Relaxed structures from a DFT study of the coincidence interface of C54 TiSi2(001) with N-terminated TiN(111)

They can include metastable forms and reference structures, such as a clean host or a free molecule. Learned potentials proposed many of the starting structures, and made any amorphous part.

A periodic cell (N76Si80Ti97), relaxed in r2SCAN with the first 59 atoms held:
253
Lattice="11.873 4.1324 0 2.3153 12.3972 0 0.2345 0.0124 21.0248" pbc="T T T"
Si 6.384 12.348 0.488
Si 3.893 8.52 0.584
Ti 8.843 11.004 0.603
Ti 3.92 11.207 0.567
Si 8.735 5.501 0.737
Si 1.604 1.84 0.815
Ti 4.077 2.898 0.788
Si 6.392 4.281 0.845
Si 4.018 5.734 0.787
Ti 6.509 6.998 0.76
Ti 11.197 7.108 0.809
Si 8.902 8.342 0.819
Si 6.301 9.82 0.834
Si 8.77 14.175 0.829
Ti 11.041 15.262 0.75
Si 11.41 4.544 0.891
Si 11.326 9.66 0.922
Si 11.127 12.054 0.883
Si 12.97 13.608 0.884
Si 1.762 4.226 1.02
Ti 1.6 7.007 0.962
Ti 5.11 10.427 18.942
Ti 6.681 12.847 18.909
Ti 1.513 0.639 18.983
Ti 5.979 2.877 19.002
Ti 3.102 3.053 19.031
Ti 10.534 5.026 19.027
Ti 7.616 5.262 18.975
Ti 4.733 5.464 19.01
Ti 12.098 7.407 19.01
Ti 9.21 7.651 18.978
Ti 6.356 7.856 18.966
Ti 3.435 8.077 18.966
Ti 10.799 10.035 19.04
Ti 7.928 10.238 19.01
Ti 9.538 12.677 19.043
Ti 11.206 15.053 19.028
Ti 1.791 5.681 19.077
Ti 2.23 10.663 19.069
Ti 12.423 12.433 19.076
N 4.486 2.087 20.051
N 1.609 2.26 20.107
N 10.602 6.675 20.075
N 7.726 6.929 20.057
N 1.984 7.333 20.089
N 6.452 9.472 20.129
N 6.113 4.529 20.167
N 3.703 9.65 20.242
N 10.833 11.763 20.212
N 7.948 11.984 20.23
N 5.291 12.108 20.164
N 9.711 14.342 20.22
N 9.004 4.4 20.288
N 12.093 9.033 20.317
N 9.258 9.31 20.276
N 12.606 14.183 20.328
N 14.264 16.41 20.267
N 4.814 7.095 20.649
N 3.217 4.712 20.681
Ti 2.782 9.051 2.821
Si 7.542 11.803 2.828
Ti 5.231 13.242 2.814
Ti 9.971 4.928 2.913
Ti 5.216 4.977 2.928
Si 5.181 7.696 2.925
Ti 7.576 9.048 2.86
Si 5.198 10.566 2.897
Si 2.751 11.767 2.907
Ti 9.925 13.182 2.879
Si 5.262 2.24 3.018
Si 7.544 3.528 2.987
Si 2.875 3.57 3.031
Si 2.912 6.318 2.996
Si 7.671 6.349 2.991
Si 9.939 7.632 3.015
Si 9.964 10.42 2.967
Si 12.331 14.651 2.975
Si 0.548 2.247 3.057
Ti 12.381 9.068 3.089
Si 12.268 11.752 3.133
Ti 5.184 9.098 5.02
Si 2.84 10.464 5.046
Si 7.608 10.473 4.969
Si 5.1 11.848 5.002
Ti 0.454 0.779 5.1
Si 2.86 2.189 5.101
Si 9.909 3.547 5.118
Si 5.169 3.555 5.105
Ti 7.578 4.933 5.123
Ti 2.84 4.963 5.139
Si 9.997 6.319 5.107
Si 5.246 6.379 5.091
Si 2.772 7.698 5.081
Si 7.564 7.68 5.069
Ti 9.985 9.058 5.11
Si 9.905 11.792 5.084
Ti 7.537 13.181 5.06
Ti 12.299 13.219 5.144
Si 9.947 14.586 5.091
Si 12.324 7.647 5.186
Si 12.386 10.478 5.203
Si 8.7 9.795 7.124
Ti 6.381 11.176 7.08
Si 4.003 1.482 7.219
Ti 6.376 2.857 7.246
Si 6.321 5.571 7.249
Ti 8.747 6.955 7.237
Si 6.423 8.425 7.162
Si 3.969 9.779 7.151
Si 4.041 12.573 7.217
Si 8.766 12.556 7.228
Ti 13.485 15.242 7.245
Ti 1.653 2.872 7.344
Si 8.787 4.218 7.255
Si 4.042 4.314 7.285
Si 1.591 5.51 7.276
Si 11.113 5.608 7.265
Ti 4.032 7.081 7.255
Si 11.13 8.371 7.29
Si 1.759 8.493 7.263
Ti 11.112 11.116 7.296
Si 11.037 13.856 7.289
Si 8.463 8.468 9.163
Si 6.337 9.864 9.192
Si 13.102 11.222 9.237
Si 11.183 4.299 9.32
Ti 6.324 7.011 9.324
Ti 8.674 11.031 9.339
Ti 3.992 11.159 9.278
Si 6.326 12.493 9.309
Ti 3.965 2.914 9.388
Si 8.693 5.467 9.435
Si 3.787 5.684 9.36
Ti 10.996 7.032 9.445
Si 11.101 9.671 9.407
Si 10.905 12.552 9.404
Ti 11.028 15.227 9.447
Si 6.37 4.296 9.481
Si 4.335 8.584 9.492
Si 8.533 13.833 9.461
Si 13.367 14.103 9.533
Si 1.845 1.354 9.61
Si 1.498 3.996 9.593
Si 8.114 6.983 11.14
Si 9.572 9.231 11.102
Si 3.217 9.72 11.183
Ti 1.88 5.744 11.52
Si 5.747 8.104 11.49
Si 7.363 10.762 11.452
Ti 10.441 5.022 11.619
Ti 4.922 5.43 11.577
Si 3.853 12.232 11.583
Ti 12.483 12.546 11.561
Ti 9.576 12.587 11.601
Ti 5.991 2.852 11.658
Si 3.174 3.016 11.787
Si 12.096 7.428 11.807
Si 11.231 15.087 11.895
N 6.508 9.474 12.418
N 1.659 2.504 12.685
N 11.973 4.137 12.663
N 3.27 4.701 12.659
N 4.945 7.153 12.739
N 1.934 7.35 12.712
N 12.29 8.995 12.689
N 10.962 11.745 12.746
N 8.024 11.838 12.728
N 4.429 2.192 12.811
N 9.054 4.213 12.844
N 6.145 4.493 12.806
N 10.764 6.68 12.802
N 7.824 6.903 12.842
N 9.408 9.279 12.828
N 5.089 12.152 12.819
N 12.477 14.141 12.829
N 9.749 14.321 12.774
N 3.545 9.719 12.885
Ti 3.319 6.453 13.911
Ti 12.272 10.755 13.933
Ti 3.017 1.375 14.015
Ti 7.476 3.612 14.04
Ti 9.192 5.952 13.98
Ti 6.292 6.148 14.006
Ti 10.76 8.353 14.02
Ti 7.888 8.576 13.976
Ti 4.926 8.785 14.02
Ti 2.033 8.954 13.98
Ti 9.495 10.964 13.989
Ti 6.515 11.231 13.967
Ti 8.14 13.564 13.961
Ti 4.615 3.854 14.086
Ti 1.787 4.077 14.097
Ti 12.054 5.719 14.078
Ti 3.66 11.375 14.069
Ti 11.018 13.351 14.091
Ti 12.766 15.722 14.096
N 9.243 7.636 15.24
N 6.36 7.854 15.217
N 3.45 8.066 15.239
N 7.95 10.239 15.203
N 5.076 10.443 15.24
N 6.678 12.855 15.243
N 1.516 0.675 15.289
N 5.996 2.848 15.261
N 3.116 3.077 15.285
N 10.537 5.022 15.267
N 7.653 5.241 15.268
N 4.731 5.495 15.251
N 1.849 5.718 15.252
N 12.145 7.435 15.269
N 10.841 10.024 15.267
N 2.197 10.635 15.301
N 12.435 12.404 15.27
N 9.545 12.633 15.266
N 11.211 15.029 15.305
Ti 8.067 11.893 16.449
Ti 4.493 2.154 16.491
Ti 1.62 2.367 16.531
Ti 9.027 4.303 16.511
Ti 3.246 4.755 16.539
Ti 10.626 6.694 16.505
Ti 7.723 6.908 16.468
Ti 4.859 7.113 16.47
Ti 1.967 7.315 16.538
Ti 12.224 9.095 16.532
Ti 9.339 9.315 16.49
Ti 6.457 9.509 16.486
Ti 3.573 9.739 16.505
Ti 5.177 12.111 16.469
Ti 9.705 14.308 16.526
Ti 11.878 4.079 16.556
Ti 6.123 4.519 16.557
Ti 10.955 11.684 16.552
Ti 12.59 14.075 16.553
N 2.998 1.412 17.725
N 6.214 6.18 17.749
N 7.83 8.576 17.717
N 4.961 8.768 17.713
N 6.581 11.17 17.692
N 8.193 13.593 17.722
N 7.517 3.574 17.762
N 4.606 3.807 17.77
N 1.735 4.029 17.78
N 12.007 5.746 17.762
N 9.126 5.971 17.756
N 3.342 6.398 17.79
N 10.721 8.383 17.755
N 2.073 8.994 17.79
N 12.33 10.755 17.807
N 9.431 10.983 17.779
N 3.705 11.377 17.771
N 11.064 13.37 17.794
N 12.712 15.739 17.794

A periodic cell (N76Si80Ti97), relaxed in r2SCAN with the first 59 atoms held:
253
Lattice="11.873 4.1324 0 2.3153 12.3972 0 0.2345 0.0124 21.0248" pbc="T T T"
Si 6.384 12.348 0.488
Si 3.893 8.52 0.584
Ti 8.843 11.004 0.603
Ti 3.92 11.207 0.567
Si 8.735 5.501 0.737
Si 1.604 1.84 0.815
Ti 4.077 2.898 0.788
Si 6.392 4.281 0.845
Si 4.018 5.734 0.787
Ti 6.509 6.998 0.76
Ti 11.197 7.108 0.809
Si 8.902 8.342 0.819
Si 6.301 9.82 0.834
Si 8.77 14.175 0.829
Ti 11.041 15.262 0.75
Si 11.41 4.544 0.891
Si 11.326 9.66 0.922
Si 11.127 12.054 0.883
Si 12.97 13.608 0.884
Si 1.762 4.226 1.02
Ti 1.6 7.007 0.962
Ti 5.11 10.427 18.942
Ti 6.681 12.847 18.909
Ti 1.513 0.639 18.983
Ti 5.979 2.877 19.002
Ti 3.102 3.053 19.031
Ti 10.534 5.026 19.027
Ti 7.616 5.262 18.975
Ti 4.733 5.464 19.01
Ti 12.098 7.407 19.01
Ti 9.21 7.651 18.978
Ti 6.356 7.856 18.966
Ti 3.435 8.077 18.966
Ti 10.799 10.035 19.04
Ti 7.928 10.238 19.01
Ti 9.538 12.677 19.043
Ti 11.206 15.053 19.028
Ti 1.791 5.681 19.077
Ti 2.23 10.663 19.069
Ti 12.423 12.433 19.076
N 4.486 2.087 20.051
N 1.609 2.26 20.107
N 10.602 6.675 20.075
N 7.726 6.929 20.057
N 1.984 7.333 20.089
N 6.452 9.472 20.129
N 6.113 4.529 20.167
N 3.703 9.65 20.242
N 10.833 11.763 20.212
N 7.948 11.984 20.23
N 5.291 12.108 20.164
N 9.711 14.342 20.22
N 9.004 4.4 20.288
N 12.093 9.033 20.317
N 9.258 9.31 20.276
N 12.606 14.183 20.328
N 14.264 16.41 20.267
N 4.814 7.095 20.649
N 3.217 4.712 20.681
Ti 2.775 9.027 2.826
Si 7.543 11.771 2.834
Ti 5.223 13.22 2.818
Ti 9.965 4.914 2.914
Ti 5.213 4.955 2.923
Si 5.178 7.674 2.924
Ti 7.572 9.026 2.874
Si 5.191 10.542 2.899
Si 2.75 11.745 2.9
Ti 9.918 13.158 2.874
Si 5.257 2.21 3.006
Si 7.538 3.505 2.986
Si 2.868 3.551 3.033
Si 2.898 6.293 3
Si 7.668 6.331 2.999
Si 9.929 7.616 3.026
Si 9.965 10.387 2.981
Si 12.323 14.635 2.968
Si 0.545 2.237 3.059
Ti 12.378 9.047 3.095
Si 12.26 11.72 3.135
Ti 5.197 9.069 5.018
Si 2.85 10.435 5.039
Si 7.61 10.443 5.001
Si 5.112 11.814 5.005
Ti 0.463 0.754 5.085
Si 2.843 2.161 5.101
Si 5.185 3.523 5.086
Si 9.905 3.524 5.11
Ti 2.822 4.925 5.144
Ti 7.586 4.907 5.124
Si 5.25 6.345 5.076
Si 10.008 6.307 5.135
Si 7.575 7.639 5.104
Si 2.781 7.678 5.073
Ti 9.972 9.018 5.15
Si 9.902 11.759 5.082
Ti 7.54 13.157 5.051
Ti 12.299 13.202 5.13
Si 9.961 14.554 5.087
Si 12.297 7.607 5.208
Si 12.363 10.441 5.208
Si 3.944 9.692 7.147
Ti 6.36 11.121 7.105
Si 4.005 1.45 7.186
Ti 6.397 2.823 7.228
Si 4.065 4.219 7.211
Si 11.082 5.399 7.209
Si 6.326 5.554 7.24
Ti 4.003 7.009 7.228
Si 6.406 8.383 7.168
Si 8.687 9.734 7.187
Si 4.03 12.513 7.207
Si 8.771 12.532 7.216
Ti 13.473 15.182 7.22
Si 8.792 4.184 7.257
Si 1.596 5.526 7.325
Ti 8.777 6.942 7.328
Si 1.675 8.358 7.262
Si 11.189 8.43 7.334
Ti 11.09 11.049 7.308
Si 11.044 13.778 7.304
Ti 1.648 2.803 7.367
Si 10.96 6.751 9.174
Si 6.268 9.77 9.233
Si 3.946 5.546 9.262
Ti 6.318 6.997 9.33
Ti 3.974 11.079 9.254
Ti 8.612 11.092 9.331
Si 6.385 12.483 9.283
Ti 4.019 2.868 9.354
Si 11.151 3.984 9.38
Ti 1.676 6.959 9.393
Si 8.375 8.525 9.371
Si 11.074 12.428 9.443
Si 8.6 13.828 9.449
Ti 11.042 15.186 9.441
Si 6.379 4.243 9.461
Si 8.577 5.406 9.47
Si 4.109 8.402 9.454
Si 13.321 13.788 9.451
Si 2.002 1.265 9.619
Si 1.792 4.308 9.556
Si 11.287 9.865 9.602
Si 9.512 9.601 11.142
Si 8.007 6.922 11.178
Si 3.132 9.643 11.162
Ti 10.396 5.088 11.533
Si 5.652 8.159 11.464
Si 3.789 12.187 11.49
Ti 4.959 5.476 11.556
Ti 12.104 7.499 11.56
Si 6.661 11.14 11.576
Ti 12.46 12.507 11.635
Ti 9.55 12.566 11.604
Ti 6.019 2.869 11.655
Si 3.163 3.071 11.733
Si 1.766 5.817 11.754
Si 11.255 15.093 11.889
N 6.386 9.505 12.454
N 12 4.149 12.635
N 3.172 4.786 12.552
N 5.222 12.058 12.578
N 1.719 2.486 12.682
N 10.682 6.706 12.713
N 4.921 7.156 12.747
N 12.334 9.136 12.729
N 7.966 11.864 12.727
N 4.445 2.249 12.781
N 9.056 4.237 12.819
N 6.13 4.516 12.801
N 1.93 7.29 12.831
N 9.369 9.315 12.827
N 10.943 11.748 12.788
N 12.477 14.152 12.843
N 9.754 14.342 12.777
N 7.782 6.924 12.871
N 3.516 9.696 12.865
Ti 10.76 8.351 13.938
Ti 8.135 13.59 13.949
Ti 3.02 1.404 13.954
Ti 7.482 3.627 14.042
Ti 12.088 5.768 13.955
Ti 9.226 5.978 13.956
Ti 6.279 6.165 14.018
Ti 3.339 6.467 14.003
Ti 7.867 8.592 13.952
Ti 4.927 8.793 14.014
Ti 2.045 9.001 14.013
Ti 12.237 10.786 14.029
Ti 9.449 10.998 13.993
Ti 3.686 11.386 14.022
Ti 4.628 3.844 14.099
Ti 1.751 4.054 14.102
Ti 6.567 11.214 14.082
Ti 11 13.373 14.095
Ti 12.778 15.749 14.067
N 1.522 0.681 15.237
N 10.547 5.041 15.24
N 12.126 7.445 15.237
N 9.241 7.651 15.219
N 6.356 7.864 15.224
N 7.95 10.242 15.233
N 5.065 10.452 15.244
N 5.995 2.866 15.256
N 3.116 3.078 15.266
N 7.659 5.257 15.262
N 4.729 5.493 15.262
N 1.844 5.71 15.28
N 3.444 8.074 15.261
N 10.817 10.028 15.275
N 2.213 10.663 15.283
N 12.427 12.426 15.294
N 9.538 12.65 15.279
N 6.679 12.873 15.251
N 11.22 15.055 15.299
Ti 4.491 2.158 16.481
Ti 1.615 2.358 16.492
Ti 11.881 4.09 16.519
Ti 9.024 4.315 16.521
Ti 3.243 4.756 16.547
Ti 10.633 6.706 16.482
Ti 7.721 6.911 16.477
Ti 4.858 7.118 16.479
Ti 12.225 9.093 16.533
Ti 9.335 9.326 16.481
Ti 6.452 9.512 16.493
Ti 3.578 9.739 16.49
Ti 8.075 11.911 16.471
Ti 5.171 12.124 16.476
Ti 12.589 14.088 16.548
Ti 9.699 14.328 16.517
Ti 6.112 4.533 16.551
Ti 1.963 7.319 16.557
Ti 10.95 11.704 16.577
N 2.994 1.416 17.718
N 12.007 5.747 17.75
N 7.829 8.579 17.72
N 4.958 8.772 17.72
N 6.577 11.177 17.692
N 8.192 13.6 17.725
N 7.513 3.583 17.761
N 4.603 3.809 17.771
N 1.733 4.023 17.773
N 9.132 5.98 17.75
N 6.214 6.185 17.756
N 3.339 6.395 17.792
N 10.718 8.387 17.751
N 2.071 9.001 17.79
N 12.325 10.757 17.811
N 9.431 10.985 17.787
N 3.703 11.383 17.76
N 11.063 13.385 17.795
N 12.717 15.75 17.787

A periodic cell (N76Si80Ti97), relaxed in r2SCAN with the first 59 atoms held:
253
Lattice="11.873 4.1324 0 2.3153 12.3972 0 0.2345 0.0124 21.0248" pbc="T T T"
Si 6.384 12.348 0.488
Si 3.893 8.52 0.584
Ti 8.843 11.004 0.603
Ti 3.92 11.207 0.567
Si 8.735 5.501 0.737
Si 1.604 1.84 0.815
Ti 4.077 2.898 0.788
Si 6.392 4.281 0.845
Si 4.018 5.734 0.787
Ti 6.509 6.998 0.76
Ti 11.197 7.108 0.809
Si 8.902 8.342 0.819
Si 6.301 9.82 0.834
Si 8.77 14.175 0.829
Ti 11.041 15.262 0.75
Si 11.41 4.544 0.891
Si 11.326 9.66 0.922
Si 11.127 12.054 0.883
Si 12.97 13.608 0.884
Si 1.762 4.226 1.02
Ti 1.6 7.007 0.962
Ti 5.11 10.427 18.942
Ti 6.681 12.847 18.909
Ti 1.513 0.639 18.983
Ti 5.979 2.877 19.002
Ti 3.102 3.053 19.031
Ti 10.534 5.026 19.027
Ti 7.616 5.262 18.975
Ti 4.733 5.464 19.01
Ti 12.098 7.407 19.01
Ti 9.21 7.651 18.978
Ti 6.356 7.856 18.966
Ti 3.435 8.077 18.966
Ti 10.799 10.035 19.04
Ti 7.928 10.238 19.01
Ti 9.538 12.677 19.043
Ti 11.206 15.053 19.028
Ti 1.791 5.681 19.077
Ti 2.23 10.663 19.069
Ti 12.423 12.433 19.076
N 4.486 2.087 20.051
N 1.609 2.26 20.107
N 10.602 6.675 20.075
N 7.726 6.929 20.057
N 1.984 7.333 20.089
N 6.452 9.472 20.129
N 6.113 4.529 20.167
N 3.703 9.65 20.242
N 10.833 11.763 20.212
N 7.948 11.984 20.23
N 5.291 12.108 20.164
N 9.711 14.342 20.22
N 9.004 4.4 20.288
N 12.093 9.033 20.317
N 9.258 9.31 20.276
N 12.606 14.183 20.328
N 14.264 16.41 20.267
N 4.814 7.095 20.649
N 3.217 4.712 20.681
Ti 2.792 9.074 2.824
Si 7.554 11.813 2.843
Ti 5.243 13.262 2.816
Ti 5.228 5.006 2.923
Ti 9.982 4.961 2.914
Si 5.193 7.72 2.929
Ti 7.585 9.075 2.875
Si 5.211 10.588 2.898
Si 2.766 11.79 2.908
Ti 9.938 13.202 2.879
Si 5.271 2.258 3.007
Si 2.886 3.598 3.031
Si 7.559 3.559 2.983
Si 2.923 6.34 2.99
Si 7.681 6.377 2.997
Si 9.944 7.664 3.033
Si 9.973 10.435 2.982
Si 12.344 14.689 2.956
Si 0.554 2.276 3.052
Ti 12.392 9.096 3.087
Si 12.275 11.769 3.125
Ti 5.204 9.13 5.021
Si 2.854 10.496 5.047
Si 7.622 10.504 5.018
Si 5.138 11.868 5.003
Ti 0.462 0.814 5.091
Si 2.877 2.207 5.078
Si 5.187 3.59 5.079
Si 9.925 3.581 5.118
Ti 2.835 5.001 5.138
Ti 7.592 4.964 5.123
Si 5.26 6.411 5.093
Si 10.009 6.352 5.133
Si 2.785 7.727 5.066
Si 7.589 7.705 5.089
Ti 9.98 9.098 5.15
Si 9.915 11.819 5.113
Ti 7.558 13.215 5.053
Ti 12.299 13.262 5.102
Si 9.971 14.617 5.074
Si 12.283 7.69 5.179
Si 12.366 10.523 5.202
Ti 6.385 11.235 7.142
Si 4.041 1.546 7.21
Ti 6.408 2.933 7.198
Si 4.08 4.334 7.237
Si 8.829 4.273 7.25
Si 6.436 8.452 7.15
Si 1.752 8.606 7.162
Si 4.01 9.812 7.152
Si 8.736 9.837 7.225
Si 4.055 12.612 7.173
Ti 1.688 2.956 7.259
Si 1.54 5.561 7.265
Si 6.351 5.624 7.253
Si 11.154 5.643 7.294
Ti 8.784 7.027 7.294
Ti 4.007 7.113 7.263
Si 11.169 8.456 7.346
Ti 11.123 11.177 7.339
Si 8.774 12.619 7.256
Si 11.075 13.888 7.272
Ti 13.525 15.317 7.257
Si 1.943 7.237 9.122
Si 6.382 9.824 9.2
Si 1.736 1.511 9.277
Si 3.931 5.66 9.333
Ti 6.337 7.065 9.322
Si 8.515 8.508 9.317
Ti 4.059 11.169 9.266
Ti 4 2.97 9.368
Si 11.325 4.305 9.434
Si 8.773 5.5 9.446
Si 4.262 8.558 9.444
Ti 8.613 11.157 9.419
Si 6.38 12.608 9.387
Si 8.63 13.997 9.388
Ti 11.074 15.282 9.427
Si 1.526 4.066 9.52
Si 6.425 4.291 9.479
Ti 11.043 7.066 9.474
Si 10.776 12.686 9.47
Si 13.406 14.092 9.49
Si 11.578 10.265 9.786
Si 9.792 9.237 11.092
Si 7.967 6.889 11.164
Si 3.212 9.786 11.172
Si 5.868 11.013 11.315
Ti 1.877 5.743 11.462
Si 5.658 8.088 11.477
Ti 12.527 12.481 11.467
Ti 3.747 12.82 11.504
Ti 4.951 5.405 11.574
Ti 6.033 2.819 11.699
Ti 10.392 5.029 11.65
Si 9.476 11.795 11.67
Si 3.214 3.043 11.753
Si 12.043 7.431 11.782
Si 11.197 15.045 11.913
N 6.238 9.514 12.402
N 1.656 2.401 12.553
N 3.273 4.667 12.655
N 4.911 7.119 12.743
N 1.914 7.321 12.695
N 12.295 8.953 12.713
N 10.883 11.739 12.736
N 5.227 12.059 12.695
N 4.457 2.172 12.792
N 11.846 4.108 12.774
N 6.15 4.471 12.82
N 10.738 6.673 12.826
N 9.393 9.268 12.807
N 12.449 14.099 12.811
N 9.759 14.343 12.814
N 9.011 4.199 12.858
N 7.793 6.899 12.863
N 3.502 9.707 12.874
N 8.184 11.902 12.854
Ti 3.294 6.428 13.906
Ti 7.885 8.584 13.947
Ti 12.276 10.707 13.932
Ti 6.614 11.187 13.939
Ti 3.064 1.339 13.99
Ti 9.168 5.958 14.012
Ti 6.262 6.137 14.015
Ti 10.742 8.338 14.022
Ti 4.912 8.786 14.008
Ti 2.006 8.945 13.955
Ti 3.668 11.383 13.978
Ti 8.184 13.561 13.99
Ti 7.489 3.63 14.078
Ti 4.614 3.826 14.092
Ti 1.779 4.038 14.076
Ti 12.038 5.712 14.096
Ti 9.482 10.923 14.1
Ti 11.006 13.351 14.094
Ti 12.775 15.738 14.061
N 4.718 5.482 15.25
N 1.845 5.68 15.238
N 9.227 7.636 15.244
N 6.343 7.85 15.213
N 3.43 8.048 15.226
N 7.946 10.219 15.232
N 5.075 10.436 15.208
N 6.701 12.835 15.236
N 1.531 0.653 15.254
N 6.003 2.847 15.277
N 3.117 3.042 15.271
N 10.53 5.015 15.275
N 7.646 5.253 15.291
N 12.142 7.42 15.269
N 10.857 10.004 15.289
N 2.205 10.629 15.272
N 12.428 12.382 15.258
N 9.566 12.627 15.304
N 11.21 15.021 15.313
Ti 5.181 12.092 16.445
Ti 4.494 2.146 16.495
Ti 1.627 2.342 16.522
Ti 9.024 4.29 16.515
Ti 3.241 4.737 16.523
Ti 10.629 6.686 16.517
Ti 7.709 6.907 16.471
Ti 4.843 7.102 16.475
Ti 1.961 7.301 16.523
Ti 12.225 9.078 16.525
Ti 9.339 9.301 16.499
Ti 6.457 9.505 16.481
Ti 3.573 9.719 16.496
Ti 8.07 11.891 16.461
Ti 12.586 14.059 16.546
Ti 9.699 14.304 16.543
Ti 14.202 16.456 16.541
Ti 6.12 4.514 16.558
Ti 10.967 11.679 16.567
N 2.998 1.4 17.72
N 7.827 8.572 17.721
N 4.961 8.764 17.707
N 6.578 11.165 17.693
N 8.189 13.588 17.729
N 7.516 3.573 17.768
N 4.601 3.805 17.77
N 1.736 4.015 17.776
N 12.007 5.735 17.756
N 9.124 5.967 17.756
N 6.208 6.179 17.753
N 3.335 6.386 17.786
N 10.724 8.376 17.762
N 2.074 8.988 17.778
N 12.332 10.745 17.81
N 9.433 10.978 17.786
N 3.71 11.371 17.76
N 11.067 13.367 17.796
N 12.715 15.733 17.791
